Relaxed structures from a DFT study of an O vacancy in amorphous In-Ga-Zn oxide (In:Ga:Zn = 4:2:3)

They can include metastable forms and reference structures, such as a clean host or a free molecule. Learned potentials proposed many of the starting structures, and made any amorphous part.

A periodic cell (Ga16In32O95Zn24, charge +2), relaxed in r2SCAN:
167
Lattice="12.9624 0 0 0 12.9624 0 0 0 12.9624" pbc="T T T"
Ga 0.835 9.097 0.027
O 4.267 2.237 0.05
O 2.396 10.072 0.236
In 0.99 5.631 0.341
O 9.611 12.276 0.629
Zn 2.591 1.627 0.711
Zn 4.495 4.188 0.651
Zn 1.538 11.82 0.687
O 9.72 5.189 0.775
Zn 4.892 11.889 0.812
O 12.64 12.015 0.816
Ga 9.61 1.095 0.981
In 6.273 1.757 0.992
In 9.6 7.356 1.091
O 12.806 4.088 1.182
O 7.534 7.745 1.156
O 12.443 9.05 1.225
Zn 6 6.675 1.302
O 4.118 7.406 1.305
O 3.06 12.718 1.304
In 7.386 9.745 1.434
In 11.027 10.768 1.415
O 11.231 1.683 1.534
O 6.221 3.718 1.532
Zn 3.51 9.263 1.695
O 1.027 1.826 1.822
O 5.213 10.199 1.889
Zn 11.124 4.798 1.972
O 9.542 9.406 2.039
O 5.546 0.175 2.197
O 8.186 1.293 2.156
O 1.143 6.383 2.223
O 3.769 4.592 2.491
In 12.626 0.307 2.63
O 11.095 6.802 2.587
Ga 0.375 3.225 3.012
In 3.078 6.58 3.006
In 0.015 7.962 2.98
Zn 7.276 12.692 2.991
O 2.249 8.758 3.107
O 6.163 6.118 3.211
O 11.169 11.899 3.223
Ga 6.272 4.29 3.265
O 7.53 10.807 3.276
In 3.382 12.789 3.318
O 11.751 4.085 3.685
Ga 3.482 3.391 3.858
O 1.332 12.213 3.919
Zn 8.598 1.991 3.968
O 7.895 3.812 3.96
Zn 9.06 9.703 3.998
In 5.648 10.245 4.071
O 12.898 1.721 4.218
O 1.723 3.869 4.156
O 3.609 1.575 4.326
Zn 11.182 5.91 4.359
O 12.729 9.505 4.418
Zn 1.851 10.199 4.409
O 3.806 11.116 4.487
O 5.178 3.605 4.636
Ga 6.645 7.132 4.638
O 8.226 8.082 4.708
O 5.236 8.314 4.736
O 7.304 0.632 4.756
O 12.901 6.702 4.997
O 2.962 6.413 5.093
In 11.698 11.25 5.112
Zn 11.517 2.664 5.178
In 5.626 1.725 5.474
O 9.69 2.29 5.536
In 1.145 0.552 5.646
O 9.642 10.751 5.602
In 1.29 5.246 5.671
O 9.92 5.614 5.738
Zn 8.028 12.044 5.842
In 8.231 4.264 5.913
O 6.331 11.051 5.903
In 3.715 8.043 6.171
O 12.211 12.897 6.248
O 7.001 6.146 6.26
In 0.013 8.37 6.279
O 1.985 9.258 6.279
Zn 4.195 11.421 6.45
O 12.653 3.852 6.535
In 8.941 7.343 6.558
O 4.797 0.367 6.808
O 6.92 2.781 6.912
O 1.911 1.889 7.025
O 10.908 7.92 7.024
O 2.359 12.104 6.962
O 12.359 10.267 7.081
Zn 11.029 4.673 7.152
O 4.621 9.581 7.506
Zn 6.561 9.99 7.489
In 9.133 1.814 7.59
O 2.045 4.747 7.602
In 10.284 9.908 7.611
O 8.066 12.961 7.647
O 9.292 3.922 7.691
Ga 0.95 3.224 7.823
O 4.608 6.813 7.778
O 8.236 9.108 7.79
Zn 3.226 0.78 7.93
In 1.25 10.723 8.03
Zn 11.675 12.782 8.121
Zn 6.13 0.154 8.18
Ga 6.486 6.382 8.157
O 0.354 7.633 8.303
O 10.955 1.569 8.455
O 8.385 6.539 8.518
Ga 6.549 3.047 8.73
O 10.202 11.588 8.733
In 3.672 5.163 8.841
Ga 11.548 7.314 8.809
O 11.111 5.509 8.924
O 5.956 4.785 9.066
O 6.502 11.42 9.052
O 5.474 1.669 9.198
Ga 8.45 11.815 9.209
Zn 9.175 4.9 9.325
In 4.357 8.475 9.294
O 0.159 12.141 9.318
O 8.134 2.468 9.549
O 0.465 2.731 9.499
O 10.497 8.734 9.509
O 2.315 9.637 9.553
O 3.118 0.382 9.81
O 6.364 7.467 9.828
In 8.428 8.248 9.937
Zn 11.47 2.302 10.072
O 3.477 3.538 10.106
O 3.18 6.871 10.156
In 1.172 7.822 10.244
In 1.165 0.889 10.33
Zn 12.01 5.179 10.641
O 8.233 10.263 10.551
O 12.143 7.175 10.759
O 8.688 12.802 10.797
Zn 6.662 5.72 11.018
In 4.546 1.361 11.05
Ga 8.085 1.546 11.117
O 8.41 4.938 11.064
O 4.612 9.433 11.125
In 6.187 10.814 11.073
In 3.01 10.922 11.167
Ga 2.152 3.832 11.287
O 0.815 5.075 11.257
Ga 11.145 8.771 11.317
O 12.12 0.917 11.382
O 0.005 9.573 11.369
In 12.347 11.734 11.389
O 11.151 3.647 11.505
O 1.47 12.185 11.701
O 4.669 12.124 11.836
O 6.493 1.349 11.945
O 1.551 2.245 12.05
O 9.638 7.937 12.006
O 10.683 10.562 12.004
Ga 8.977 11.406 12.049
In 3.71 6.857 12.244
Ga 9.484 4.109 12.303
O 1.638 7.53 12.39
O 5.517 5.822 12.506
O 9.025 2.286 12.565
O 2.903 4.893 12.72
O 7.262 11.085 12.862
In 12.521 2.332 12.952

A periodic cell (Ga16In32O95Zn24, charge +2), relaxed in HSE06:
167
Lattice="12.9624 0 0 0 12.9624 0 0 0 12.9624" pbc="T T T"
O 4.268 2.227 0.032
Ga 0.835 9.075 0.032
O 2.397 10.052 0.225
In 0.997 5.615 0.354
O 9.616 12.271 0.62
Zn 2.59 1.61 0.7
Zn 4.488 4.174 0.663
Zn 1.55 11.8 0.68
O 9.727 5.191 0.773
Zn 4.888 11.884 0.82
O 12.652 12.004 0.819
Ga 9.614 1.09 0.974
In 6.281 1.758 0.995
In 9.6 7.359 1.099
O 12.816 4.079 1.192
O 7.543 7.758 1.183
O 12.462 9.067 1.246
Zn 6.002 6.691 1.298
O 4.104 7.39 1.294
O 3.056 12.71 1.327
In 7.398 9.753 1.435
In 11.032 10.771 1.412
O 11.243 1.667 1.512
O 6.199 3.697 1.564
Zn 3.519 9.249 1.687
O 1.029 1.817 1.83
O 5.221 10.188 1.891
Zn 11.14 4.812 1.966
O 9.548 9.42 2.039
O 5.567 0.175 2.163
O 8.205 1.294 2.157
O 1.133 6.405 2.211
O 3.754 4.607 2.497
In 12.625 0.307 2.62
O 11.092 6.808 2.595
Ga 0.372 3.207 3.02
In 3.059 6.586 2.997
In 0.007 7.967 2.986
Zn 7.273 12.7 2.989
O 2.255 8.756 3.103
O 6.178 6.124 3.213
O 11.204 11.884 3.218
Ga 6.269 4.3 3.283
O 7.517 10.804 3.273
In 3.358 12.796 3.332
O 11.756 4.083 3.682
Ga 3.489 3.404 3.86
O 1.338 12.222 3.939
Zn 8.588 2 3.978
O 7.882 3.815 3.988
Zn 9.047 9.696 3.998
In 5.644 10.245 4.068
O 12.881 1.704 4.218
O 1.724 3.854 4.16
O 3.676 1.587 4.272
Zn 11.189 5.906 4.368
O 12.731 9.491 4.434
Zn 1.859 10.183 4.417
O 3.817 11.129 4.476
Ga 6.652 7.133 4.641
O 5.171 3.628 4.654
O 8.234 8.07 4.72
O 7.287 0.644 4.751
O 5.253 8.324 4.753
O 12.907 6.7 5.015
O 2.954 6.422 5.076
In 11.693 11.229 5.106
Zn 11.509 2.677 5.173
In 5.626 1.744 5.474
O 9.685 2.293 5.552
O 9.651 10.748 5.595
In 1.104 0.529 5.66
In 1.294 5.242 5.656
O 9.915 5.611 5.744
Zn 8.017 12.06 5.846
In 8.229 4.265 5.929
O 6.324 11.056 5.894
In 3.72 8.035 6.163
O 7.002 6.148 6.263
In 0.027 8.365 6.29
O 1.997 9.239 6.275
O 12.2 12.853 6.254
Zn 4.193 11.437 6.439
O 12.642 3.853 6.538
In 8.947 7.336 6.557
O 4.795 0.389 6.808
O 6.905 2.793 6.92
O 1.891 1.876 6.997
O 10.906 7.921 7.028
O 2.351 12.095 6.974
O 12.37 10.248 7.093
Zn 11.022 4.681 7.167
O 4.623 9.56 7.51
Zn 6.554 10.002 7.482
O 8.068 0.018 7.645
In 9.133 1.827 7.601
O 2.042 4.738 7.571
In 10.289 9.899 7.597
O 9.279 3.926 7.7
Ga 0.95 3.218 7.804
O 4.594 6.805 7.774
O 8.238 9.113 7.768
Zn 3.214 0.788 7.922
In 1.238 10.734 8.043
Zn 11.659 12.771 8.134
Zn 6.132 0.176 8.179
Ga 6.478 6.375 8.151
O 0.355 7.636 8.307
O 10.931 1.551 8.477
O 8.378 6.552 8.508
Ga 6.544 3.053 8.739
O 10.178 11.57 8.702
In 3.642 5.192 8.823
Ga 11.552 7.32 8.812
O 11.107 5.521 8.932
O 5.958 4.791 9.066
O 6.51 11.435 9.051
O 5.484 1.674 9.229
Ga 8.445 11.823 9.2
Zn 9.172 4.924 9.329
In 4.36 8.473 9.288
O 0.155 12.142 9.333
O 0.474 2.709 9.477
O 10.484 8.724 9.511
O 8.123 2.465 9.555
O 2.3 9.653 9.556
O 3.115 0.43 9.812
O 6.365 7.477 9.802
In 8.412 8.277 9.876
Zn 11.492 2.29 10.078
O 3.449 3.598 10.079
O 3.172 6.896 10.157
In 1.169 7.854 10.242
In 1.17 0.886 10.339
O 8.228 10.26 10.536
Zn 12.004 5.194 10.652
O 12.157 7.19 10.743
O 8.679 12.796 10.792
Zn 6.655 5.717 11.009
In 4.568 1.32 11.066
Ga 8.086 1.543 11.118
O 8.407 4.935 11.07
O 4.628 9.463 11.081
In 6.199 10.824 11.064
In 3.017 10.899 11.177
Ga 2.146 3.828 11.283
O 0.792 5.045 11.299
Ga 11.142 8.775 11.315
O 12.146 0.913 11.396
O 0.005 9.569 11.386
In 12.37 11.735 11.406
O 11.147 3.648 11.505
O 1.491 12.173 11.694
O 4.67 12.111 11.832
O 6.506 1.335 11.963
O 9.673 7.945 12.045
O 10.695 10.581 11.98
Ga 8.987 11.402 12.037
O 1.547 2.246 12.05
In 3.692 6.821 12.244
Ga 9.484 4.11 12.304
O 1.633 7.514 12.384
O 5.511 5.83 12.502
O 9.029 2.284 12.56
O 2.897 4.881 12.722
O 7.282 11.053 12.844
In 12.527 2.34 12.951

A periodic cell (Ga16In32O95Zn24, charge +2), relaxed in r2SCAN:
167
Lattice="12.9624 0 0 0 12.9624 0 0 0 12.9624" pbc="T T T"
In 12.516 2.193 0.009
Zn 4.76 4.285 0.047
O 2.321 10.081 0.174
In 0.88 5.716 0.277
Zn 1.476 11.925 0.544
Zn 2.674 1.728 0.685
Zn 5.142 11.73 0.715
O 9.539 12.513 0.673
O 12.626 12.259 0.905
Ga 9.391 1.347 1.032
O 12.872 4.086 1.143
O 9.791 5.117 1.063
O 7.683 7.525 1.112
O 3.126 12.674 1.076
In 5.823 1.768 1.218
O 4.066 7.436 1.312
O 12.521 9.36 1.288
Zn 5.921 6.682 1.432
In 9.85 7.271 1.377
In 7.517 9.617 1.353
In 11.006 10.981 1.379
O 6 3.804 1.542
O 11.009 2.04 1.557
Zn 3.499 9.401 1.593
O 0.925 1.774 1.688
O 5.325 10.023 1.797
Zn 10.977 4.047 2.02
O 9.594 9.466 2
O 1.072 6.548 2.152
O 5.587 12.892 2.245
O 8.02 1.379 2.275
O 3.8 2.054 2.295
In 12.762 0.277 2.753
Ga 0.514 3.246 2.874
In 2.935 6.939 2.979
O 11.057 7.137 3.022
In 12.901 8.139 2.963
Zn 7.376 12.644 3.004
O 2.23 8.948 3.063
In 3.5 12.879 3.125
O 6.032 6.001 3.24
O 7.574 10.749 3.226
Ga 6.322 4.186 3.296
O 11.135 12.021 3.268
O 11.899 4.046 3.715
O 1.997 3.952 3.83
Ga 3.487 2.856 3.889
O 1.413 12.219 3.857
Zn 8.595 1.941 4.037
Zn 9.099 9.701 3.984
In 5.675 10.233 3.994
O 7.92 3.792 4.062
O 0.207 1.792 4.203
Zn 11.258 5.815 4.368
Zn 1.884 10.325 4.42
O 3.883 11.186 4.382
O 5.172 3.323 4.52
O 5.15 8.28 4.538
O 12.696 9.559 4.476
Ga 6.581 7.136 4.559
O 8.183 8.069 4.632
O 7.361 0.52 4.879
O 3.466 1.239 4.852
O 2.947 6.396 4.923
O 12.934 6.65 5.101
In 11.703 11.303 5.124
Zn 11.677 2.555 5.166
O 9.835 2.159 5.466
In 1.329 5.149 5.495
In 1.404 0.562 5.611
In 5.653 1.531 5.648
O 9.7 10.739 5.66
O 9.951 5.592 5.793
O 6.396 10.85 5.915
Zn 8.021 11.871 5.926
In 8.22 4.327 6.006
In 3.627 8.03 6.028
O 12.329 0.042 6.15
O 6.952 6.122 6.119
O 1.863 9.221 6.249
In 12.9 8.351 6.289
Zn 4.29 11.39 6.376
O 12.616 3.765 6.507
In 8.932 7.356 6.472
O 2.448 12.068 6.869
O 6.995 2.651 6.981
O 4.963 0.219 7.084
O 10.874 7.93 7.114
O 12.356 10.284 7.1
O 1.895 1.787 7.23
Zn 11.026 4.603 7.213
O 4.387 9.562 7.229
In 9.018 1.735 7.339
O 1.967 4.731 7.428
O 4.371 6.74 7.54
Zn 6.441 9.795 7.561
O 9.324 3.79 7.733
O 8.414 9.166 7.684
In 10.344 9.979 7.719
Ga 0.95 3.216 7.807
O 8.136 12.772 7.817
Ga 6.267 6.346 7.911
In 1.336 10.714 7.92
Zn 3.268 0.638 7.994
Zn 11.879 12.899 7.995
O 8.265 6.386 8.389
O 0.184 7.584 8.51
Zn 6.19 12.653 8.521
O 5.722 4.696 8.645
O 10.433 1.073 8.69
In 3.573 5.181 8.689
Ga 6.478 3.022 8.793
Ga 11.382 7.188 8.783
O 6.236 8.01 8.8
O 11.102 5.411 9.052
In 4.237 8.61 9.115
O 5.78 10.875 9.123
O 10.747 11.46 9.117
O 0.376 12.291 9.107
O 0.188 2.764 9.399
Ga 9.168 12.423 9.367
O 5.907 1.409 9.476
Zn 8.963 4.822 9.45
O 2.284 9.65 9.515
In 8.248 8.179 9.565
O 10.415 8.441 9.786
O 3.131 0.39 9.89
O 7.957 3.048 9.93
O 3.207 3.592 9.897
O 3.186 6.882 10.043
In 1.252 7.779 10.221
In 1.166 0.991 10.33
Zn 12.247 4.334 10.251
O 8.289 11.104 10.388
Zn 10.755 1.782 10.455
In 12.278 11.603 10.922
O 9.12 0.51 10.968
In 4.706 0.986 11.133
In 6.337 10.325 11.07
O 0.73 5.219 11.151
O 4.456 9.078 11.236
O 12.815 9.385 11.234
In 3.036 10.853 11.176
O 12.154 0.771 11.347
Ga 7.84 1.862 11.333
Ga 2.182 3.975 11.306
O 8.701 5.458 11.296
O 7.528 8.515 11.418
Ga 10.961 8.893 11.54
O 1.338 12.025 11.541
O 11.07 3.418 11.553
O 4.78 11.839 11.765
O 1.501 2.363 12.002
Zn 7.448 6.697 12.101
In 3.823 7.113 12.128
O 10.591 10.669 12.063
Ga 8.878 11.749 12.073
O 6.549 1.031 12.305
O 1.575 7.575 12.32
Ga 9.583 4.301 12.401
O 5.628 6.012 12.505
O 4.286 2.4 12.622
O 10.896 7.47 12.585
O 2.936 5.053 12.695
O 8.763 2.639 12.762
Ga 0.744 9.136 12.922
O 7.274 11.045 12.877

A periodic cell (Ga16In32O95Zn24, charge +2), relaxed in HSE06:
167
Lattice="12.9624 0 0 0 12.9624 0 0 0 12.9624" pbc="T T T"
In 12.527 2.201 0.013
Zn 4.758 4.287 0.054
O 2.318 10.063 0.161
In 0.897 5.705 0.279
Zn 1.484 11.91 0.536
Zn 2.67 1.718 0.698
Zn 5.131 11.733 0.714
O 9.546 12.517 0.66
O 12.637 12.242 0.921
Ga 9.391 1.35 1.027
O 9.804 5.13 1.048
O 7.68 7.559 1.105
O 3.125 12.659 1.099
In 5.807 1.772 1.207
O 12.901 4.082 1.155
O 4.045 7.429 1.315
O 12.516 9.366 1.271
Zn 5.916 6.705 1.441
In 9.836 7.279 1.375
In 7.522 9.64 1.364
In 11.005 10.993 1.375
O 11.007 2.059 1.516
O 5.984 3.789 1.562
Zn 3.507 9.401 1.587
O 0.912 1.763 1.696
O 5.331 10.028 1.803
Zn 10.997 4.053 1.995
O 9.593 9.486 2.003
O 1.044 6.593 2.124
O 5.586 12.911 2.226
O 8.046 1.372 2.285
O 3.79 2.049 2.305
In 12.793 0.249 2.76
Ga 0.505 3.225 2.888
In 12.86 8.161 2.941
In 2.886 6.97 2.968
O 11.046 7.132 3.012
O 2.227 8.969 3.049
Zn 7.358 12.655 3.009
In 3.514 12.881 3.133
O 6.079 6.004 3.238
O 7.559 10.748 3.234
Ga 6.316 4.185 3.309
O 11.169 12.003 3.268
O 11.893 4.038 3.707
Ga 3.481 2.846 3.897
O 1.984 3.932 3.852
O 1.433 12.216 3.864
Zn 9.088 9.701 3.994
In 5.677 10.223 4.005
Zn 8.587 1.935 4.057
O 7.9 3.779 4.092
O 0.192 1.768 4.205
Zn 11.269 5.814 4.37
Zn 1.902 10.321 4.423
O 3.905 11.192 4.379
O 5.161 3.318 4.525
O 12.679 9.535 4.481
Ga 6.598 7.132 4.568
O 5.174 8.281 4.564
O 8.195 8.062 4.656
O 3.473 1.23 4.85
O 7.336 0.521 4.88
O 2.936 6.418 4.898
O 12.936 6.626 5.138
In 11.704 11.284 5.122
Zn 11.673 2.567 5.163
O 9.838 2.132 5.485
In 1.35 5.151 5.5
In 1.403 0.547 5.609
In 5.654 1.541 5.659
O 9.709 10.745 5.663
O 9.944 5.588 5.792
O 6.397 10.844 5.918
Zn 8.013 11.882 5.939
In 8.219 4.33 6.017
In 3.634 8.025 6.03
O 6.956 6.112 6.12
O 1.867 9.207 6.237
O 12.357 12.948 6.157
In 12.911 8.341 6.285
Zn 4.292 11.392 6.38
O 12.609 3.76 6.516
In 8.945 7.345 6.481
O 2.445 12.059 6.875
O 6.996 2.649 6.988
O 4.96 0.229 7.082
O 10.882 7.922 7.119
O 12.368 10.254 7.105
O 1.886 1.782 7.205
Zn 11.023 4.614 7.22
O 4.377 9.553 7.236
In 9.025 1.748 7.354
O 1.981 4.712 7.416
O 4.361 6.729 7.529
Zn 6.44 9.787 7.558
O 9.315 3.794 7.731
O 8.432 9.155 7.678
In 10.352 9.968 7.704
Ga 0.947 3.207 7.792
O 8.139 12.793 7.82
Ga 6.256 6.337 7.897
In 1.329 10.718 7.913
Zn 3.259 0.646 7.988
Zn 11.874 12.886 7.998
O 8.26 6.386 8.383
O 0.191 7.589 8.527
Zn 6.188 12.662 8.518
O 5.713 4.693 8.63
O 10.437 1.076 8.692
In 3.565 5.191 8.69
Ga 6.469 3.022 8.793
Ga 11.391 7.194 8.789
O 6.234 8.004 8.765
O 11.115 5.418 9.052
In 4.252 8.617 9.117
O 5.793 10.872 9.124
O 10.733 11.453 9.087
O 0.37 12.28 9.12
O 0.223 2.766 9.4
Ga 9.172 12.424 9.36
O 5.897 1.415 9.482
Zn 8.951 4.827 9.454
In 8.246 8.172 9.539
O 2.293 9.672 9.507
O 10.411 8.435 9.785
O 3.124 0.445 9.89
O 7.939 3.051 9.931
O 3.232 3.635 9.922
O 3.187 6.905 10.036
In 1.274 7.834 10.206
In 1.164 0.99 10.339
Zn 12.249 4.323 10.255
O 8.289 11.123 10.39
Zn 10.754 1.758 10.476
In 12.3 11.606 10.928
O 9.114 0.517 10.96
In 4.7 0.994 11.131
In 6.346 10.33 11.062
O 0.722 5.179 11.191
O 4.454 9.079 11.227
O 12.815 9.391 11.233
In 3.043 10.836 11.187
Ga 7.834 1.866 11.332
Ga 2.179 3.965 11.316
O 8.69 5.451 11.303
O 12.173 0.766 11.358
O 7.502 8.509 11.366
Ga 10.956 8.914 11.527
O 1.358 12.015 11.534
O 11.063 3.412 11.553
O 4.774 11.841 11.755
O 1.504 2.354 12.012
O 10.609 10.693 12.041
Zn 7.438 6.707 12.094
In 3.816 7.107 12.123
Ga 8.884 11.754 12.066
O 6.536 1.048 12.3
O 1.568 7.569 12.293
Ga 9.578 4.297 12.4
O 5.617 6.027 12.517
O 4.282 2.394 12.627
O 10.849 7.514 12.587
O 2.938 5.059 12.699
O 8.754 2.639 12.759
Ga 0.741 9.121 12.915
O 7.287 11.027 12.863

A periodic cell (Ga16In32O95Zn24, charge +2), relaxed in r2SCAN:
167
Lattice="12.9624 0 0 0 12.9624 0 0 0 12.9624" pbc="T T T"
In 12.496 2.194 -0.001
Zn 4.85 4.316 0.155
In 0.873 5.726 0.16
O 2.331 10.167 0.236
Zn 1.47 11.98 0.538
Zn 2.662 1.735 0.693
Zn 5.188 11.754 0.728
O 9.518 12.465 0.686
O 12.616 12.281 0.909
Ga 9.433 1.295 1.032
O 12.874 4.086 1.09
O 9.78 5.095 1.069
O 7.664 7.546 1.141
O 3.115 12.772 1.101
In 5.986 1.797 1.34
O 4.059 7.431 1.342
O 12.506 9.341 1.28
In 7.518 9.636 1.345
In 9.809 7.261 1.399
In 11.012 10.971 1.383
O 6.231 3.844 1.476
Zn 5.91 6.747 1.466
O 11.031 2.012 1.59
Zn 3.496 9.384 1.621
O 0.932 1.784 1.699
O 5.312 10.052 1.811
O 3.938 2.416 1.988
Zn 10.997 4.06 2.016
O 9.584 9.475 2.011
O 1.012 6.514 2.084
O 8.044 1.351 2.286
O 5.558 12.925 2.301
In 12.724 0.307 2.755
Ga 0.516 3.271 2.845
In 2.853 6.893 2.946
O 11.008 7.136 3.041
In 12.867 8.105 2.954
O 2.189 8.917 3.052
Zn 7.371 12.625 3.056
In 3.445 12.738 3.144
O 7.563 10.736 3.237
Ga 6.407 4.212 3.264
O 6.055 6.002 3.253
O 11.12 12.027 3.268
Ga 3.526 2.877 3.702
O 11.917 4.062 3.708
O 2.022 3.965 3.762
O 1.374 12.195 3.868
Zn 9.102 9.682 3.99
In 5.681 10.208 4.022
Zn 8.632 1.932 4.056
O 7.971 3.788 4.071
O 0.206 1.812 4.199
O 5.213 3.278 4.4
Zn 11.232 5.815 4.384
Zn 1.803 10.275 4.42
O 3.853 11.109 4.398
O 12.673 9.546 4.465
O 3.434 1.261 4.649
Ga 6.58 7.123 4.593
O 5.158 8.27 4.562
O 8.174 8.065 4.66
O 7.38 0.527 4.892
O 2.923 6.39 4.901
O 12.928 6.66 5.059
In 11.701 11.304 5.118
Zn 11.69 2.557 5.196
O 9.845 2.156 5.499
In 1.298 5.125 5.452
In 1.378 0.595 5.604
In 5.66 1.557 5.602
O 9.694 10.741 5.653
O 9.938 5.595 5.814
O 6.374 10.875 5.931
Zn 8.026 11.855 5.943
In 8.218 4.331 6.025
In 3.605 8.027 6.008
O 12.304 0.065 6.137
O 6.939 6.11 6.155
O 1.846 9.223 6.238
In 12.889 8.339 6.294
Zn 4.245 11.389 6.383
O 12.619 3.764 6.522
In 8.91 7.356 6.51
O 2.415 12.097 6.869
O 4.915 0.261 7.013
O 6.968 2.676 6.98
O 10.857 7.941 7.1
O 12.349 10.308 7.079
O 1.884 1.837 7.219
Zn 11.027 4.599 7.222
O 4.353 9.571 7.224
In 8.992 1.74 7.365
O 1.913 4.803 7.393
O 4.368 6.759 7.531
Zn 6.402 9.807 7.578
O 8.394 9.184 7.675
In 10.34 9.973 7.711
O 9.311 3.792 7.755
O 8.117 12.769 7.822
Ga 0.973 3.268 7.885
In 1.33 10.701 7.926
Zn 3.245 0.676 7.983
Ga 6.253 6.368 7.963
Zn 11.843 12.86 7.974
O 8.221 6.421 8.44
O 0.178 7.654 8.473
Zn 6.157 12.688 8.451
O 10.396 1.048 8.707
O 5.662 4.709 8.701
In 3.508 5.225 8.666
Ga 6.455 3.04 8.803
Ga 11.39 7.211 8.777
O 6.205 8.06 8.818
O 11.062 5.441 9.022
In 4.173 8.605 9.105
O 5.753 10.94 9.119
O 10.732 11.462 9.104
O 0.352 12.296 9.102
O 5.852 1.417 9.432
O 0.009 2.774 9.392
Ga 9.125 12.371 9.381
Zn 8.959 4.846 9.458
O 2.259 9.648 9.526
In 8.24 8.276 9.593
O 2.793 3.595 9.658
O 10.42 8.467 9.775
O 3.11 0.43 9.877
O 7.938 3.019 9.928
O 3.183 6.88 10.043
Zn 11.059 1.981 10.21
In 1.142 0.973 10.323
Zn 12.297 4.485 10.28
In 1.17 7.65 10.284
O 8.325 10.919 10.349
In 12.26 11.602 10.919
O 8.936 0.371 10.985
In 6.309 10.312 11.048
In 4.722 0.936 11.11
O 0.382 5.803 11.089
O 4.446 9.102 11.229
In 3.012 10.822 11.189
O 12.126 0.783 11.331
Ga 7.856 1.849 11.346
O 8.667 5.397 11.315
O 12.818 9.364 11.276
Ga 2.703 3.617 11.436
O 7.461 8.488 11.447
O 11.126 3.463 11.545
Ga 10.965 8.892 11.544
O 1.327 12.027 11.536
O 4.754 11.85 11.791
O 1.49 2.307 12.011
Zn 7.461 6.676 12.11
In 3.839 7.138 12.123
O 10.598 10.678 12.057
Ga 8.869 11.697 12.053
O 4.152 2.665 12.207
O 6.45 1.184 12.354
Ga 9.607 4.278 12.402
O 1.723 7.664 12.397
O 5.622 6.04 12.538
O 2.917 5.054 12.617
O 10.719 7.484 12.563
O 8.83 2.581 12.754
O 7.237 11.066 12.861
Ga 0.786 9.163 12.953
